Relaxed structures: amorphous SiO2/HfO2 with an oxide layer of 50% Nd and 50% Ta

Each slab has the added oxide between SiO2 below and HfO2 above. Learned potentials melted, quenched and relaxed it. DFT then relaxed only its middle, for up to 12 steps.

A slab (Hf24Nd4O112Si24Ta4), relaxed in r2SCAN:
168
Lattice="10.5 0 0 0 10.5 0 0 0 30" pbc="T T F"
O 6.931 1.698 5.41
O 6.355 4.455 5.64
O 7.755 9.486 5.634
O 8.863 3.273 5.759
O 6.727 7.056 5.909
O 9.401 7.14 5.997
Si 7.271 3.165 6.054
Si 6.895 0.259 6.212
O 0.881 2.665 6.247
O 5.298 10.439 6.214
O 4.234 6.1 6.324
Si 8.002 7.991 6.296
Si 5.842 5.8 6.455
O 1.516 6.285 6.463
O 3.029 1.208 6.832
Si 10.006 3.238 6.896
O 3.01 3.944 6.854
Si 2.876 5.554 7.048
Si 10.464 6.344 7.003
Si 2.219 2.569 7.166
O 10.113 4.796 7.342
Si 4.367 0.51 7.417
O 7.133 3.147 7.667
O 7.339 0.576 7.771
O 8.03 8.326 7.881
O 6.109 5.636 8.042
O 9.803 2.257 8.215
O 5.075 1.674 8.32
O 10.271 7.116 8.427
O 4.183 9.731 8.38
Si 6.678 1.872 8.537
O 2.779 5.827 8.648
O 1.797 2.549 8.746
Si 8.895 7.682 9.086
Si 0.39 2.887 9.417
Si 6.365 6.112 9.553
O 5.334 7.384 9.693
Si 4.537 8.86 9.735
O 0.61 4.494 9.779
O 7.932 6.576 9.836
Si 1.842 5.564 9.994
O 6.991 2.129 10.053
O 9.103 8.856 10.175
O 1.202 6.958 10.514
O 3.117 8.645 10.491
O 6.412 4.778 10.583
O 5.507 9.808 10.646
O 0.215 2.087 10.765
Si 7.043 3.326 11.12
O 2.866 5.103 11.152
Si 1.804 8.219 11.349
O 8.614 3.403 11.543
O 0.667 9.36 11.55
Si 9.537 9.497 11.629
O 9.11 0.565 11.938
Si 9.685 2.134 12.019
O 3.666 0.195 12.247
Si 5.047 9.825 12.217
O 6.297 2.718 12.408
O 5.071 8.259 12.578
O 3.555 3.242 12.716
Si 3.386 4.836 12.66
Nd 8.44 6.234 12.845
O 8.779 8.644 12.795
O 4.716 5.732 12.941
O 2.185 7.726 12.855
O 0.071 6.149 12.988
O 5.821 0.16 13.376
O 10.271 2.601 13.394
Ta 4.054 1.6 13.512
Si 5.093 7.121 13.732
Si 1.377 6.623 13.761
O 2.386 5.322 13.859
Si 6.772 2.747 14.013
O 7.358 4.28 14.105
O 6.669 6.995 14.194
O 2.719 1.255 14.633
O 7.891 1.737 14.579
O 5.326 2.477 14.677
Nd 7.719 9.879 14.72
O 4.238 7.682 14.989
O 8.9 5.925 15.25
O 1.138 7.019 15.315
Nd 9.719 3.44 15.439
Ta 6.929 5.412 15.817
O 5.102 5.532 15.819
O 1.467 3.363 15.868
O 9.034 8.767 16.34
O 6.277 9.297 16.437
Hf 2.761 2.025 16.598
Nd 2.546 5.375 16.632
Hf 10.014 6.929 16.623
O 4.359 0.883 16.673
O 7.488 3.866 16.718
Ta 5.093 7.716 16.794
O 6.994 6.867 17.036
O 3.892 3.538 17.236
O 0.013 4.985 17.233
O 3.714 8.934 17.29
O 4.378 6.481 18.077
Hf 5.302 0.15 18.155
Hf 7.867 8.812 18.166
O 7.361 0.38 18.293
O 1.683 1.856 18.258
O 9.279 2.179 18.255
O 1.717 6.993 18.277
O 9.212 7.215 18.405
Hf 7.356 3.09 18.697
O 5.474 2.177 18.762
Hf 0.192 3.585 18.837
O 2.217 4.36 18.815
O 5.871 8.453 18.757
Hf 2.683 8.666 18.989
Ta 4.205 3.657 19.174
O 8.717 4.488 19.245
O 5.975 4.621 19.206
O 1.216 9.846 19.471
O 3.771 10.414 19.501
O 8.847 9.466 19.749
Hf 9.013 0.871 19.985
Hf 5.439 6.539 19.955
Hf 2.1 0.989 20.073
Hf 1.976 5.94 20.158
Hf 9.224 6.23 20.157
O 0.326 4.815 20.408
O 3.916 5.134 20.432
O 0.273 2.023 20.473
O 7.588 2.168 20.492
O 3.542 2.462 20.485
O 7.337 7.03 20.49
O 3.61 7.612 20.47
O 0.422 7.314 20.618
O 2.07 0.976 22.213
O 5.573 0.976 22.212
O 9.068 0.97 22.21
O 2.064 6.225 22.211
O 5.571 6.227 22.208
O 9.073 6.22 22.209
O 2.071 3.501 22.401
O 5.57 3.502 22.399
O 9.07 3.496 22.405
O 9.072 8.747 22.401
O 2.07 8.751 22.402
O 5.57 8.753 22.4
Hf 0.321 2.382 22.694
Hf 3.82 2.385 22.694
Hf 7.319 2.383 22.695
Hf 0.32 7.631 22.695
Hf 3.819 7.637 22.691
Hf 7.319 7.634 22.689
Hf 2.07 4.969 23.793
Hf 5.57 4.97 23.79
Hf 9.07 4.968 23.793
Hf 2.071 10.218 23.794
Hf 5.571 10.219 23.793
Hf 9.07 10.216 23.793
O 0.318 1.008 24.165
O 3.82 1.01 24.164
O 7.321 1.01 24.169
O 0.321 3.817 24.22
O 3.821 3.82 24.219
O 7.317 3.82 24.22
O 0.317 6.258 24.169
O 3.818 6.261 24.161
O 7.319 6.261 24.161
O 0.321 9.067 24.221
O 3.821 9.068 24.221
O 7.319 9.068 24.216

A slab (Hf24Nd4O112Si24Ta4), relaxed in r2SCAN:
168
Lattice="10.5 0 0 0 10.5 0 0 0 30" pbc="T T F"
O 0.493 5.216 5.326
O 2.573 7.153 5.514
O 10.473 7.84 5.769
O 10.097 2.412 5.93
Si 1.056 6.641 5.952
O 5.292 7.533 6.034
O 3.752 9.564 6.066
O 7.954 8.522 6.179
Si 0.107 3.94 6.318
O 7.368 5.939 6.394
Si 3.743 7.962 6.366
O 5.491 1.182 6.532
Si 6.806 7.455 6.649
Si 9.496 8.738 6.721
O 10.063 10.273 6.656
O 2.925 1.389 6.805
Si 4.159 0.345 6.958
Si 9.605 1.288 7.038
O 1.523 3.655 7.022
O 8.011 1.134 7.066
O 6.892 3.44 7.186
O 9.396 4.462 7.256
Si 7.82 4.749 7.419
Si 6.64 1.864 7.464
O 1.114 6.364 7.544
Si 2.595 2.684 7.696
O 3.295 7.754 7.931
O 3.906 3.559 8.015
O 6.683 7.696 8.261
O 9.544 8.254 8.283
O 10.08 1.79 8.532
O 5.128 5.672 8.483
O 4.412 10.347 8.495
Si 2.109 6.927 8.676
O 7.615 5.301 8.938
O 6.284 1.548 9.029
O 2.072 2.208 9.132
Si 4.027 4.717 9.136
Si 6.416 6.373 9.146
O 2.709 5.615 9.411
Si 5.336 0.402 9.708
O 1.241 7.813 9.705
Si 0.621 1.944 9.773
Si 10.131 8.027 9.753
O 6.107 9.657 10.43
O 4.547 4.096 10.538
O 0.976 0.633 10.636
O 9.411 6.823 10.577
O 6.104 6.947 10.625
O 9.746 9.316 10.618
O 4.413 1.14 10.78
O 10.421 2.94 10.877
Si 6.239 8.372 11.423
Si 10.443 10.366 11.593
Si 8.752 7.037 12.045
O 7.782 8.377 12.045
O 9.285 0.897 12.117
Si 4.31 4.175 12.145
Si 9.524 2.53 12.197
O 8.06 3.214 12.212
Si 4.248 1.212 12.383
O 7.861 5.783 12.45
O 3.32 5.338 12.553
O 3.652 2.741 12.696
O 5.353 8.445 12.745
O 3.146 0.116 12.782
O 0.699 9.7 12.821
O 5.754 4.362 12.917
O 5.631 1.012 13.126
Si 7.364 4.392 13.096
O 9.893 7.26 13.182
O 10.249 2.89 13.605
Si 2.034 9.952 13.745
Nd 3.962 6.949 13.966
Nd 7.002 10.149 14.076
O 2.422 8.53 14.365
O 7.86 4.338 14.654
O 1.7 0.593 14.842
O 8.137 1.441 14.946
Nd 2.243 3.174 14.903
O 7.737 7.94 14.934
Ta 9.52 7.795 14.976
Ta 9.2 2.845 15.386
O 3.41 5.158 15.364
O 10.029 9.475 15.516
O 0.25 4.35 15.713
O 4.066 2.236 15.884
O 5.614 9.858 16.019
O 5.285 6.813 16.062
O 0.031 1.871 16.291
O 9.738 6.506 16.275
Hf 0.81 0.086 16.64
Hf 4.587 0.87 17.039
Nd 7.484 5.605 17.023
O 8.376 3.388 17.112
O 2.809 10.335 17.084
Ta 5.595 8.287 17.235
O 2.271 3.917 17.281
Ta 0.549 5.308 17.324
Hf 3.811 5.419 17.273
O 1.971 6.453 17.501
O 7.233 7.86 17.788
O 5.59 4.557 17.899
O 0.742 9.069 18.124
O 6.129 1.37 18.342
O 4.612 7.065 18.462
O 1.12 1.147 18.64
O 4.734 9.549 18.574
O 9.865 6.293 18.722
Hf 7.745 2.489 18.835
O 0.328 3.997 18.77
O 8.841 0.853 18.879
O 3.627 1.485 18.995
Hf 2.235 3.018 19.102
Hf 2.462 10.031 19.101
O 7.714 4.692 19.39
O 3.598 4.427 19.536
Hf 0.607 7.82 19.749
O 2.574 8.015 19.758
Hf 5.558 4.626 19.986
Hf 5.2 0.774 20.221
Hf 10.258 1.141 20.208
Hf 9.676 4.753 20.254
Hf 4.639 8.161 20.293
O 9.044 2.811 20.439
O 6.149 2.697 20.578
O 0.753 9.792 20.613
O 5.854 6.429 20.715
O 6.196 9.624 20.706
O 3.647 10.023 20.75
O 1.16 2.647 20.754
O 0.752 6.092 20.767
O 10.198 4.51 22.347
O 10.195 8.009 22.348
O 4.946 1.011 22.355
O 10.197 1.008 22.351
O 4.946 4.515 22.358
O 4.945 8.011 22.358
O 7.476 1.008 22.542
O 7.476 4.508 22.543
O 7.473 8.006 22.55
O 2.226 1.008 22.555
O 2.227 4.507 22.552
O 2.226 8.01 22.553
Hf 1.113 2.757 22.837
Hf 6.361 2.757 22.833
Hf 1.114 6.258 22.833
Hf 6.359 6.255 22.841
Hf 1.112 9.757 22.836
Hf 6.361 9.758 22.835
Hf 3.7 1.008 23.943
Hf 8.947 1.005 23.934
Hf 3.699 4.508 23.944
Hf 8.949 4.505 23.932
Hf 3.699 8.008 23.945
Hf 8.95 8.004 23.934
O 4.996 2.761 24.31
O 10.244 2.76 24.308
O 4.996 6.258 24.319
O 10.245 6.255 24.305
O 4.998 9.76 24.314
O 10.245 9.754 24.308
O 2.553 2.758 24.369
O 7.803 2.755 24.356
O 2.553 6.258 24.364
O 7.804 6.253 24.362
O 2.555 9.758 24.368
O 7.804 9.759 24.357

A slab (Hf24Nd4O112Si24Ta4), relaxed in r2SCAN:
168
Lattice="10.5 0 0 0 10.5 0 0 0 30" pbc="T T F"
O 1.396 0.926 5.472
O 4.021 1.155 5.513
O 2.792 8.955 5.518
O 6.609 2.054 5.667
O 0.823 3.657 5.777
Si 2.76 0.124 5.932
O 9.337 1.757 5.919
O 4.731 3.863 6.042
O 4.261 6.503 5.968
Si 0.438 2.083 6.162
Si 5.057 2.26 6.199
Si 2.963 7.455 6.349
O 1.676 6.366 6.366
O 9.622 5.495 6.578
Si 7.914 2.068 6.672
Si 0.707 5.04 6.715
Si 5.08 5.308 6.767
O 6.716 5.609 6.779
Si 8.201 5.135 7.348
O 8.079 3.522 7.376
O 2.84 0.066 7.551
O 0.707 1.94 7.744
O 5.08 1.998 7.812
O 3.342 8.028 7.826
O 7.493 1.018 7.863
O 5.368 9.921 8.126
O 1.086 4.467 8.228
O 4.499 5.243 8.296
Si 3.788 9.513 8.319
Si 6.01 0.874 8.542
O 8.447 5.785 8.805
Si 0.792 3.009 8.947
O 9.85 2.999 9.69
O 9.62 8.147 9.651
Si 4.388 5.61 9.882
Si 8.584 6.905 9.908
O 3.482 9.601 9.893
O 1.907 2.55 10.025
O 9.716 0.383 10.109
O 7.122 7.589 10.09
O 6.102 0.94 10.157
O 4.292 7.173 10.244
O 5.769 5 10.508
Si 9.672 9.385 10.73
Si 9.532 1.852 10.796
O 3.182 5 10.82
Si 4.07 8.582 10.989
O 8.988 6.157 11.296
O 8.082 2.067 11.406
Si 6.963 8.357 11.519
Si 6.596 1.45 11.645
Si 1.769 2.092 11.589
O 5.51 9.029 11.551
O 0.5 9.185 11.611
O 8.271 9.32 11.575
O 2.358 0.62 11.842
O 0.174 2.067 11.943
O 5.639 2.741 11.943
Si 5.882 4.316 11.95
O 3.001 8.566 12.212
Si 3.061 4.716 12.449
Si 1.808 9.692 12.417
O 2.475 3.198 12.535
O 7.279 4.637 12.692
Si 8.172 6.026 12.701
O 7.016 7.201 12.671
O 6.561 0.586 12.98
O 4.673 4.846 12.952
O 2.312 5.607 13.53
O 9.131 6.052 13.952
O 1.448 9.849 13.954
O 8.01 9.134 14.378
O 5.094 9.146 14.477
Nd 4.342 7.109 14.703
O 10.214 1.624 14.816
Nd 0.301 4.487 14.836
Ta 6.611 10.209 14.829
Nd 6.346 3.677 15.137
O 5.024 1.497 15.29
O 8.599 3.705 15.334
O 2.157 1.887 15.364
O 6.233 6.103 15.379
Ta 0.95 0.369 15.537
O 7.572 1.27 15.722
Nd 8.207 7.378 15.821
O 0.305 6.383 16.077
O 0.267 8.96 16.142
Ta 9.092 2.16 16.414
O 2.773 7.703 16.414
Ta 3.703 1.657 16.517
Si 1.135 7.634 16.576
O 6.708 9.301 16.608
O 2.645 10.4 16.571
O 3.566 3.519 16.86
O 0.092 3.555 16.888
O 10.359 0.73 17.141
O 6.25 3.397 17.232
O 4.378 0.698 18.198
O 1.127 7.929 18.208
O 8.493 7.979 18.226
Hf 3.089 9.187 18.195
O 8.659 2.623 18.278
O 4.922 8.474 18.529
O 8.399 0.032 18.641
O 1.38 5.406 18.583
O 4.917 5.638 18.552
Hf 6.829 9.251 18.614
Hf 3.176 4.382 18.669
O 8.408 5.19 18.668
Hf 10.13 9.432 18.747
Hf 10.248 4.05 18.834
O 1.502 10.269 18.939
O 1.842 2.879 19.045
Hf 6.5 4.183 18.951
O 4.549 3.269 19.585
Hf 8.439 1.498 20.047
Hf 8.438 6.711 20.04
O 3.01 8.007 19.986
Hf 4.967 1.422 20.096
Hf 1.358 6.786 20.083
Hf 4.867 6.956 20.064
O 6.755 7.905 20.147
Hf 1.343 1.345 20.16
O 6.804 2.63 20.207
O 10.124 7.984 20.224
O 10.131 2.65 20.297
O 6.537 0.106 20.376
O 10.097 0.14 20.524
O 10.178 5.435 20.543
O 3.132 5.511 20.539
O 3.206 0.556 20.644
O 6.625 5.502 20.598
O 1.395 1.387 22.213
O 4.905 1.387 22.216
O 8.394 1.388 22.216
O 1.399 6.638 22.213
O 4.903 6.636 22.215
O 8.397 6.638 22.215
O 1.399 4.107 22.403
O 4.901 4.106 22.405
O 8.403 4.108 22.407
O 1.395 9.358 22.417
O 4.899 9.358 22.414
O 8.393 9.357 22.415
Hf 3.151 5.221 22.691
Hf 6.652 5.224 22.691
Hf 10.151 5.222 22.693
Hf 3.147 10.469 22.698
Hf 6.647 10.474 22.703
Hf 10.143 10.47 22.7
Hf 1.397 2.635 23.797
Hf 4.899 2.635 23.798
Hf 8.399 2.636 23.8
Hf 1.396 7.881 23.803
Hf 4.897 7.882 23.803
Hf 8.394 7.882 23.804
O 3.147 1.335 24.17
O 6.648 1.339 24.179
O 10.144 1.336 24.172
O 3.148 3.777 24.216
O 6.65 3.782 24.218
O 10.152 3.78 24.222
O 3.147 6.582 24.169
O 6.648 6.584 24.173
O 10.147 6.584 24.171
O 3.147 9.025 24.226
O 6.644 9.029 24.232
O 10.143 9.026 24.227

A slab (Hf24Nd4O112Si24Ta4), relaxed in r2SCAN:
168
Lattice="10.5 0 0 0 10.5 0 0 0 30" pbc="T T F"
O 1.267 0.123 5.432
O 0.49 7.967 5.537
O 6.557 0.323 5.627
O 2.345 2.781 5.604
O 3.813 0.568 5.744
O 9.202 10.196 5.673
O 9.549 5.747 5.925
O 5.148 8.707 6.033
Si 0.176 9.542 6.005
Si 2.338 1.19 6.062
O 1.743 5.409 6.09
O 7.135 4.186 6.25
O 4.388 4.452 6.318
Si 0.481 6.482 6.323
O 7.004 6.656 6.346
Si 5.132 10.328 6.29
Si 2.765 4.144 6.46
Si 8.097 5.47 6.626
Si 7.849 10.387 6.558
Si 6.256 7.944 6.965
Si 5.749 4.013 7.141
O 7.51 8.94 7.229
O 1.971 1.234 7.645
O 0.181 9.492 7.619
O 5.652 2.505 7.695
O 7.8 0.941 7.819
O 5.297 0.058 7.915
O 0.517 6.892 7.897
O 2.685 3.723 8.03
O 8.501 5.274 8.201
O 5.387 7.601 8.295
Si 6.307 1.23 8.467
O 5.978 4.854 8.531
Si 0.326 8.301 8.687
Si 2.272 2.344 8.775
Si 7.326 5.233 9.352
O 0.962 2.591 9.638
O 1.49 8.937 9.615
O 3.469 1.788 9.737
O 9.684 8.016 9.829
Si 5.652 7.472 9.896
O 6.481 1.446 10.024
O 7.066 6.684 9.982
O 4.376 6.708 10.548
O 7.472 4.345 10.702
O 6.027 8.759 10.819
Si 1.249 9.764 10.996
O 0.319 0.634 11.153
Si 0.822 2.203 11.201
O 2.279 5.184 11.19
Si 3.388 1.185 11.253
O 2.763 10.204 11.261
O 4.863 4.256 11.354
Si 9.822 7.695 11.441
Si 3.838 5.535 11.534
Si 6.378 1.278 11.623
O 10.314 6.155 11.653
O 0.071 3.519 11.756
Si 6.405 4.124 11.932
O 4.808 1.091 11.965
O 2.273 2.137 11.987
Si 0.861 4.952 12.017
O 0.534 8.696 12.02
O 7.316 0.073 12.114
O 8.403 8.124 12.095
Si 7.005 8.966 12.13
O 6.796 2.624 12.4
O 3.984 6.007 13.103
O 6.392 5.062 13.263
O 1.351 4.764 13.531
O 6.207 8.69 13.502
O 3.489 9.638 13.634
Si 5.049 5.393 14.195
O 0.218 7.014 14.34
Ta 4.97 9.654 14.7
Nd 1.723 8.712 14.805
O 4.486 4.034 14.946
O 5.258 0.96 15.004
Ta 1.034 5.626 15.206
O 5.356 6.265 15.532
O 8.726 0.1 15.628
O 1.328 0.566 15.579
O 8.198 7.089 15.602
O 2.372 6.706 15.82
Nd 3.158 2.145 15.889
O 1.555 3.774 16.066
O 3.769 9.125 16.095
O 6.403 9.209 16.268
Nd 7.085 1.701 16.439
O 7.254 4.076 16.429
Ta 8.255 8.754 16.395
O 10.33 8.865 16.399
O 10.098 5.178 16.492
Ta 10.442 0.253 16.768
Hf 5.267 4.529 16.881
Hf 8.258 5.729 17.141
O 4.936 2.628 17.238
O 9.665 2.017 17.353
Nd 4.747 7.715 17.573
Hf 0.434 3.684 17.753
O 3.805 5.505 17.939
O 8.222 7.694 18.018
O 8.577 10.178 18.119
O 2.081 2.422 18.156
O 6.422 5.765 18.188
O 0.916 10.367 18.372
O 7.17 1.966 18.706
O 9.202 5.078 18.921
O 1.292 5.143 18.965
O 3.218 8.748 19.2
O 6.124 8.873 19.253
Hf 8.934 1.235 19.463
O 10.431 2.612 19.739
Hf 3.259 5.356 19.831
O 10.087 7.688 19.825
Hf 8.215 8.829 19.78
Hf 1.76 1.931 20.025
O 4.914 3.983 19.964
Hf 1.17 9.033 19.966
O 4.627 0.673 20.241
Hf 5.9 2.181 20.213
Hf 6.422 5.475 20.203
Hf 0.002 5.839 20.277
O 4.738 6.693 20.283
O 9.845 10.13 20.351
Hf 4.665 9.212 20.458
O 7.466 0.328 20.688
O 1.927 6.965 20.682
O 7.615 7.065 20.741
O 2.138 0.1 20.793
O 2.409 3.651 20.759
O 7.351 3.685 20.769
O 0.864 1.915 22.343
O 6.111 1.921 22.349
O 0.856 5.419 22.347
O 6.108 5.415 22.334
O 0.857 8.91 22.349
O 6.111 8.911 22.342
O 3.388 1.913 22.542
O 8.637 1.918 22.537
O 3.382 5.415 22.535
O 8.635 5.418 22.546
O 3.385 8.913 22.537
O 8.636 8.919 22.55
Hf 2.273 0.164 22.828
Hf 7.524 0.168 22.833
Hf 2.272 3.664 22.826
Hf 7.521 3.668 22.827
Hf 2.268 7.165 22.831
Hf 7.523 7.167 22.827
Hf 4.857 1.915 23.931
Hf 10.108 1.917 23.926
Hf 4.858 5.414 23.919
Hf 10.106 5.416 23.934
Hf 4.857 8.912 23.924
Hf 10.109 8.916 23.936
O 0.901 0.166 24.299
O 6.15 0.164 24.3
O 0.901 3.668 24.299
O 6.151 3.671 24.299
O 0.9 7.167 24.309
O 6.15 7.161 24.295
O 3.71 0.163 24.355
O 8.961 0.173 24.361
O 3.71 3.666 24.352
O 8.959 3.665 24.356
O 3.71 7.164 24.351
O 8.958 7.167 24.361

A slab (Hf24Nd4O112Si24Ta4), relaxed in r2SCAN:
168
Lattice="10.5 0 0 0 10.5 0 0 0 30" pbc="T T F"
O 7.506 3.908 5.337
O 5.923 6.235 5.527
O 10.264 2.8 5.615
Si 8.931 3.667 6.123
Si 6.281 4.722 6.098
O 1.143 0.468 6.245
O 4.933 3.802 6.17
O 3.517 6.931 6.156
O 5.306 8.948 6.169
O 2.437 2.69 6.251
O 9.44 5.187 6.433
Si 5.055 7.336 6.393
O 4.754 1.205 6.463
Si 0.943 2.064 6.53
O 1.452 8.335 6.651
Si 3.985 2.627 6.8
O 1.377 5.684 6.976
Si 4.836 10.209 7.127
Si 2.263 7.018 7.159
Si 1.723 9.815 7.23
O 8.547 2.899 7.506
O 6.855 5.044 7.588
O 3.308 9.922 7.555
Si 10.419 5.594 7.654
O 5.298 7.05 7.98
O 0.447 2.175 8.1
O 3.798 2.827 8.404
O 10.167 6.987 8.431
O 5.816 10.239 8.433
Si 6.586 6.3 8.572
O 7.691 7.498 8.637
Si 9.658 3 8.685
O 2.628 7.058 8.739
O 1.031 9.946 8.651
O 10.247 4.505 8.837
Si 9.087 7.531 9.524
Si 4.196 2.252 9.915
O 8.723 2.622 9.912
Si 5.138 9.898 9.894
O 4.112 0.637 10.018
O 6.324 5.786 10.066
O 4.319 8.53 10.13
O 9.691 8.929 10.138
Si 2.979 7.603 10.211
Si 0.711 9.601 10.178
O 5.791 2.669 10.271
O 1.723 8.479 10.728
Si 7.376 2.773 10.822
O 8.761 6.503 10.763
O 1.011 0.47 11.034
O 2.955 2.513 11.013
O 6.304 9.943 10.995
O 3.136 6.327 11.207
Si 7.404 5.754 11.28
O 7.571 4.176 11.61
O 7.748 1.55 11.793
Si 2.075 1.383 11.889
Si 6.929 0.254 12.236
O 6.827 6.499 12.574
O 3.137 0.43 12.688
Si 3.029 6.308 12.839
O 7.856 9.7 13.015
O 5.752 1.053 13.069
O 1.199 2.022 13.123
O 2.738 7.764 13.339
O 4.428 5.704 13.432
O 1.821 5.342 13.476
Si 4.356 0.584 13.752
Si 5.935 6.096 13.872
O 9.233 0.923 14.226
O 10.48 9.177 14.19
Si 8.99 9.736 14.23
O 4.634 9.576 14.257
O 10.062 3.802 14.537
O 6.62 4.907 14.701
Ta 0.152 2.042 14.751
O 3.993 1.614 14.937
O 6.065 7.338 14.931
Nd 2.191 8.908 15.066
Ta 0.991 5.093 15.152
O 8.134 9.02 15.435
Nd 6.546 2.794 15.609
Ta 6.013 9.233 15.689
O 6.427 0.496 15.807
O 1.496 0.794 15.848
O 1.715 3.501 15.88
O 10.006 5.996 16.137
O 1.881 6.544 16.079
O 9.779 1.713 16.544
Nd 7.7 6.427 16.528
O 4.235 9.099 16.639
Hf 3.094 2.042 16.761
O 4.731 3.155 16.92
O 7.813 4.057 17.033
O 0.735 8.918 17.08
Ta 0.119 0.24 17.374
O 6.546 8.519 17.459
Hf 0.53 6.993 17.694
O 3.533 0.708 18.296
O 9.003 7.607 18.313
O 2.469 3.054 18.543
Hf 4.582 9.445 18.572
O 1.038 1.018 18.714
O 2.131 5.656 18.732
O 6.529 5.697 18.695
O 9.261 10.415 18.695
O 6.276 0.197 18.848
O 9.905 5.326 18.805
Nd 4.522 4.174 18.944
Hf 8.048 4.115 18.954
Hf 7.698 9.149 19.116
O 3.239 8.234 19.343
O 9.544 2.824 19.424
Hf 0.875 3.936 19.436
O 6.59 2.965 19.538
O 0.707 7.649 19.78
O 5.832 8.38 19.867
Hf 2.676 1.291 20.249
Hf 9.944 1.081 20.425
Hf 9.608 6.674 20.416
Hf 2.503 6.792 20.358
Hf 5.981 1.304 20.465
O 4.267 2.54 20.51
Hf 6.315 6.638 20.482
O 4.424 5.755 20.743
O 8.072 7.906 20.719
O 4.346 0.026 20.822
O 1.11 2.545 20.825
O 8.005 5.261 20.836
O 7.967 0.271 20.874
O 0.891 5.319 20.957
O 1.015 10.468 20.964
O 2.7 6.495 22.541
O 6.198 6.499 22.54
O 9.704 6.495 22.544
O 2.702 1.247 22.557
O 9.703 1.246 22.558
O 6.202 1.251 22.557
O 2.701 3.965 22.741
O 6.203 3.97 22.744
O 9.706 3.965 22.739
O 2.701 9.22 22.748
O 9.701 9.22 22.748
O 6.203 9.224 22.751
Hf 0.954 5.082 23.023
Hf 4.452 5.081 23.022
Hf 7.955 5.081 23.02
Hf 0.952 10.334 23.04
Hf 4.452 10.334 23.039
Hf 7.953 10.335 23.041
Hf 2.702 2.497 24.139
Hf 6.204 2.499 24.139
Hf 9.704 2.499 24.138
Hf 2.701 7.741 24.13
Hf 6.201 7.742 24.13
Hf 9.701 7.743 24.131
O 0.955 1.2 24.515
O 4.453 1.2 24.514
O 7.953 1.202 24.516
O 0.955 6.446 24.5
O 4.45 6.444 24.498
O 7.95 6.447 24.494
O 0.952 3.644 24.557
O 4.451 3.642 24.555
O 7.955 3.644 24.554
O 0.95 8.887 24.561
O 4.45 8.886 24.559
O 7.952 8.887 24.563
